Relaxed structures from a DFT study of the aqueous cleavage of the Si-O bond of SiF2-O in the ring SiF2O(SiH2O) (a cluster model of strained SiO2) by water; 3 further explicit waters

They can include metastable forms and fragments. Learned potentials proposed many of the starting structures.

The reactants' complex (2 F, 10 H, 6 O and 2 Si atoms, singlet), relaxed in B3LYP-D4 in a continuum of water:
20
pbc="F F F"
F 0.519 -0.82 2.13
Si 0.386 0.692 1.694
F 1.715 1.037 0.916
O 0.005 1.73 2.91
Si -1.453 2.168 2.136
O -1.005 1.071 0.899
O -1.368 -0.007 -1.718
O 1.296 0.409 -2.36
O -0.683 -2.444 -0.62
O 1.976 -1.847 -0.941
H -1.46 3.563 1.679
H -2.644 1.731 2.873
H -0.456 0.194 -2.037
H -1.434 0.486 -0.879
H 1.637 -0.384 -1.877
H 1.545 0.27 -3.286
H -1.009 -2.454 0.293
H -1.022 -1.597 -1.005
H 2.404 -1.68 -0.088
H 1.05 -2.12 -0.72

The products' complex (2 F, 10 H, 6 O and 2 Si atoms, singlet), relaxed in B3LYP-D4 in a continuum of water:
20
pbc="F F F"
F -1.119 -2.78 -0.27
Si -0.074 -2.167 0.781
F 0.426 -3.425 1.628
O 1.172 -1.582 -0.029
Si 1.983 -0.616 -1.091
O 1.172 0.79 -1.325
O -0.795 -1.178 1.806
O -1.666 1.152 1.003
O 0.785 2.395 0.746
O -1.616 0.704 -1.648
H 2.043 -1.299 -2.395
H 3.318 -0.381 -0.504
H -1.158 -0.28 1.528
H 1.099 1.429 -0.552
H -2.501 1.489 1.361
H -1.801 1.019 0.025
H -0.105 2.049 0.995
H 1.359 2.188 1.5
H -1.887 -0.199 -1.876
H -0.634 0.692 -1.681

An intermediate (2 F, 10 H, 6 O and 2 Si atoms, singlet), relaxed in B3LYP-D4 in a continuum of water:
20
pbc="F F F"
F -2.12 1.224 1.27
Si -1.425 0.112 0.24
F -2.22 0.714 -1.049
O -2.047 -1.203 1.12
Si -1.316 -2.388 0.189
O -0.653 -1.185 -0.731
O 0.52 2.974 1.848
O 0.1 0.841 0.509
O 1.366 -1.194 -2.492
O 2.306 0.231 -0.436
H -2.283 -3.246 -0.524
H -0.338 -3.196 0.945
H 0.022 3.734 1.504
H 0.246 2.896 2.777
H 1.041 0.53 0.102
H 0.208 1.7 1.062
H 0.531 -1.215 -1.955
H 1.157 -0.667 -3.278
H 2.11 -0.299 -1.259
H 2.795 -0.364 0.155

An intermediate (2 F, 10 H, 6 O and 2 Si atoms, singlet), relaxed in B3LYP-D4 in a continuum of water:
20
pbc="F F F"
F -1.546 -2.847 0.026
Si -0.765 -1.441 -0.442
F 0.592 -1.867 0.385
O 0.109 0.028 -1.147
Si -0.106 -0.493 -2.699
O -0.897 -1.832 -2.091
O -1.073 1.91 1.629
O -1.803 -0.441 0.393
O 2.504 -0.133 1.628
O 1.159 1.696 0.366
H -0.977 0.372 -3.521
H 1.142 -0.829 -3.413
H -1.442 1.101 1.196
H -1.639 2.643 1.34
H -2.473 -0.908 0.915
H 1.739 1.085 0.936
H 1.941 -0.874 1.336
H 2.437 -0.129 2.597
H 0.332 1.914 0.928
H 0.766 1.045 -0.361

A reactant or product on its own (2 F, 4 H, 3 O and 2 Si atoms, singlet), relaxed in B3LYP-D4 in a continuum of water:
11
pbc="F F F"
O -1.859 1.418 0.175
Si -1.263 0.27 1.188
O 0.123 -0.39 0.584
Si 1.343 -0.606 -0.409
O 1.089 0.172 -1.795
F 2.702 -0.128 0.28
F 1.564 -2.169 -0.655
H -2.287 1.155 -0.655
H -2.217 -0.841 1.369
H -0.927 0.97 2.438
H 1.732 0.149 -2.521
